Relaxed surfaces of LaPtZn (Pnma)

Miller indices refer to the conventional cell with roughly a = 7.2 Å, b = 4.4 Å, c = 8.2 Å. A slab's termination, or an adsorbate's site, needn't be the most stable one. Unless it was free, the lattice is the bulk crystal's, which may come from another functional.

A (210) slab (12 La, 12 Pt and 12 Zn atoms), relaxed in RPBE:
36
Lattice="8.4358 0 0 0 11.3988 0 0 0 22.7847" pbc="T T F"
Pt 3.178 2.783 8.134
La 1.645 5.462 8.112
Pt 1.04 8.482 8.134
La 2.573 11.161 8.112
Zn 0.537 2.313 8.536
Zn 3.681 8.012 8.536
Zn 4.867 4.799 8.687
Zn 7.787 10.498 8.687
La 5.895 1.757 9.166
La 6.758 7.456 9.166
Pt 7.485 4.41 9.324
Pt 5.169 10.109 9.324
Pt 0.94 0.4 10.563
Pt 3.278 6.099 10.563
La 2.559 3.048 10.927
La 1.659 8.747 10.927
Zn 0.558 5.591 11.185
Zn 3.66 11.29 11.185
Zn 7.877 2.476 11.6
Zn 4.776 8.175 11.6
La 5.876 5.019 11.858
La 6.777 10.718 11.858
Pt 5.157 1.967 12.221
Pt 7.496 7.667 12.221
Pt 0.951 3.657 13.461
Pt 3.267 9.357 13.461
La 1.678 0.611 13.619
La 2.54 6.31 13.619
Zn 3.569 3.268 14.098
Zn 0.649 8.967 14.098
Zn 4.754 0.055 14.249
Zn 7.899 5.754 14.249
La 6.79 2.605 14.673
Pt 5.258 5.284 14.65
La 5.863 8.304 14.673
Pt 7.396 10.984 14.65

A (210) slab with H added as an adsorbate (1 H, 12 La, 12 Pt and 12 Zn atoms), relaxed in RPBE with the first 20 atoms held:
37
Lattice="8.4358 0 0 0 11.3988 0 0 0 22.7847" pbc="T T F"
Pt 3.178 2.783 6.884
La 1.645 5.462 6.862
Pt 1.04 8.482 6.884
La 2.573 11.161 6.862
Zn 0.537 2.313 7.286
Zn 3.681 8.012 7.286
Zn 4.867 4.799 7.437
Zn 7.787 10.498 7.437
La 5.895 1.757 7.916
La 6.758 7.456 7.916
Pt 7.485 4.41 8.074
Pt 5.169 10.109 8.074
Pt 0.94 0.4 9.313
Pt 3.278 6.099 9.313
La 2.559 3.048 9.677
La 1.659 8.747 9.677
Zn 0.558 5.591 9.935
Zn 3.66 11.29 9.935
Zn 7.877 2.476 10.35
Zn 4.776 8.175 10.35
La 5.866 5.019 10.611
La 6.782 10.709 10.604
Pt 5.182 1.962 10.929
Pt 7.495 7.676 10.971
Pt 0.976 3.68 12.205
Pt 3.259 9.42 12.186
La 1.674 0.637 12.374
La 2.526 6.337 12.453
Zn 3.616 3.284 12.827
Zn 0.621 9.017 12.817
Zn 4.75 0.135 13.002
Zn 7.853 5.753 12.966
La 6.801 2.685 13.424
Pt 7.368 11.017 13.404
Pt 5.258 5.344 13.473
La 5.804 8.383 13.461
H 4.235 6.534 14.323

A (210) slab with H added as an adsorbate (1 H, 12 La, 12 Pt and 12 Zn atoms), relaxed in RPBE with the first 20 atoms held:
37
Lattice="8.4358 0 0 0 11.3988 0 0 0 22.7847" pbc="T T F"
Pt 3.178 2.783 6.884
La 1.645 5.462 6.862
Pt 1.04 8.482 6.884
La 2.573 11.161 6.862
Zn 0.537 2.313 7.286
Zn 3.681 8.012 7.286
Zn 4.867 4.799 7.437
Zn 7.787 10.498 7.437
La 5.895 1.757 7.916
La 6.758 7.456 7.916
Pt 7.485 4.41 8.074
Pt 5.169 10.109 8.074
Pt 0.94 0.4 9.313
Pt 3.278 6.099 9.313
La 2.559 3.048 9.677
La 1.659 8.747 9.677
Zn 0.558 5.591 9.935
Zn 3.66 11.29 9.935
Zn 7.877 2.476 10.35
Zn 4.776 8.175 10.35
La 5.903 5.029 10.638
La 6.778 10.726 10.605
Pt 7.451 7.665 10.846
Pt 5.15 1.963 10.994
Pt 0.944 3.637 12.215
Pt 3.299 9.347 12.229
La 1.689 0.566 12.371
La 2.496 6.323 12.471
Zn 3.549 3.291 12.846
Zn 0.719 8.958 12.927
Zn 4.784 0.013 13.044
Zn 7.913 5.675 13.113
La 6.774 2.606 13.427
Pt 5.266 5.286 13.412
La 5.963 8.272 13.39
Pt 7.418 10.959 13.38
H 0.402 7.213 13.736

A (210) slab with H added as an adsorbate (1 H, 12 La, 12 Pt and 12 Zn atoms), relaxed in RPBE with the first 20 atoms held:
37
Lattice="8.4358 0 0 0 11.3988 0 0 0 22.7847" pbc="T T F"
Pt 3.178 2.783 6.884
La 1.645 5.462 6.862
Pt 1.04 8.482 6.884
La 2.573 11.161 6.862
Zn 0.537 2.313 7.286
Zn 3.681 8.012 7.286
Zn 4.867 4.799 7.437
Zn 7.787 10.498 7.437
La 5.895 1.757 7.916
La 6.758 7.456 7.916
Pt 7.485 4.41 8.074
Pt 5.169 10.109 8.074
Pt 0.94 0.4 9.313
Pt 3.278 6.099 9.313
La 2.559 3.048 9.677
La 1.659 8.747 9.677
Zn 0.558 5.591 9.935
Zn 3.66 11.29 9.935
Zn 7.877 2.476 10.35
Zn 4.776 8.175 10.35
La 5.873 5.021 10.6
La 6.776 10.725 10.597
Pt 7.496 7.669 10.949
Pt 5.181 1.99 10.968
Pt 0.983 3.649 12.214
La 1.697 0.588 12.348
Pt 3.287 9.405 12.295
La 2.568 6.322 12.393
Zn 3.594 3.269 12.842
Zn 0.627 8.976 12.804
Zn 4.789 0.102 12.977
Zn 7.942 5.742 12.975
La 6.839 2.633 13.424
Pt 5.312 5.258 13.4
Pt 7.393 10.981 13.394
La 5.937 8.264 13.476
H 3.402 8.411 13.705
